Relaxed crystal structures

Ca2YbRuO6 (P21/c), relaxed in r2SCAN:
{"group": "P2_1/c", "cell": {"a": 5.507, "b": 5.728, "c": 9.623, "beta": 124.75}, "sites": [["Ca", "4e", 0.264, 0.0568, 0.7486], ["Yb", "2a", 0, 0, 0], ["Ru", "2d", 0.5, 0, 0.5], ["O", "4e", 0.1602, 0.0397, 0.2658], ["O", "4e", 0.2653, 0.6872, 0.052], ["O", "4e", 0.3762, 0.2165, 0.0582]]}

La2NiRuO6 (P21/c), relaxed in r2SCAN:
{"group": "P2_1/c", "cell": {"a": 7.824, "b": 5.526, "c": 5.692, "beta": 89.77}, "sites": [["La", "4e", 0.2321, 0.9865, 0.0486], ["Ni", "2c", 0, 0, 0.5], ["Ru", "2d", 0.5, 0, 0.5], ["O", "4e", 0.2597, 0.0796, 0.4809], ["O", "4e", 0.038, 0.7064, 0.2926], ["O", "4e", 0.4559, 0.6962, 0.3019]]}

Y2CoRuO6 (P21/c), relaxed in r2SCAN:
{"group": "P2_1/c", "cell": {"a": 7.623, "b": 5.24, "c": 5.684, "beta": 89.24}, "sites": [["Y", "4e", 0.2296, 0.9712, 0.0797], ["Co", "2c", 0, 0, 0.5], ["Ru", "2d", 0.5, 0, 0.5], ["O", "4e", 0.2608, 0.1223, 0.4576], ["O", "4e", 0.0495, 0.6846, 0.3091], ["O", "4e", 0.4295, 0.6889, 0.3043]]}

La2MnRuO6 (P21/c), relaxed in r2SCAN:
{"group": "P2_1/c", "cell": {"a": 7.895, "b": 5.568, "c": 5.591, "beta": 90.79}, "sites": [["La", "4e", 0.2461, 0.9937, 0.0431], ["Mn", "2c", 0, 0, 0.5], ["Ru", "2d", 0.5, 0, 0.5], ["O", "4e", 0.2442, 0.0829, 0.4866], ["O", "4e", 0.0393, 0.7271, 0.291], ["O", "4e", 0.4499, 0.7054, 0.2925]]}
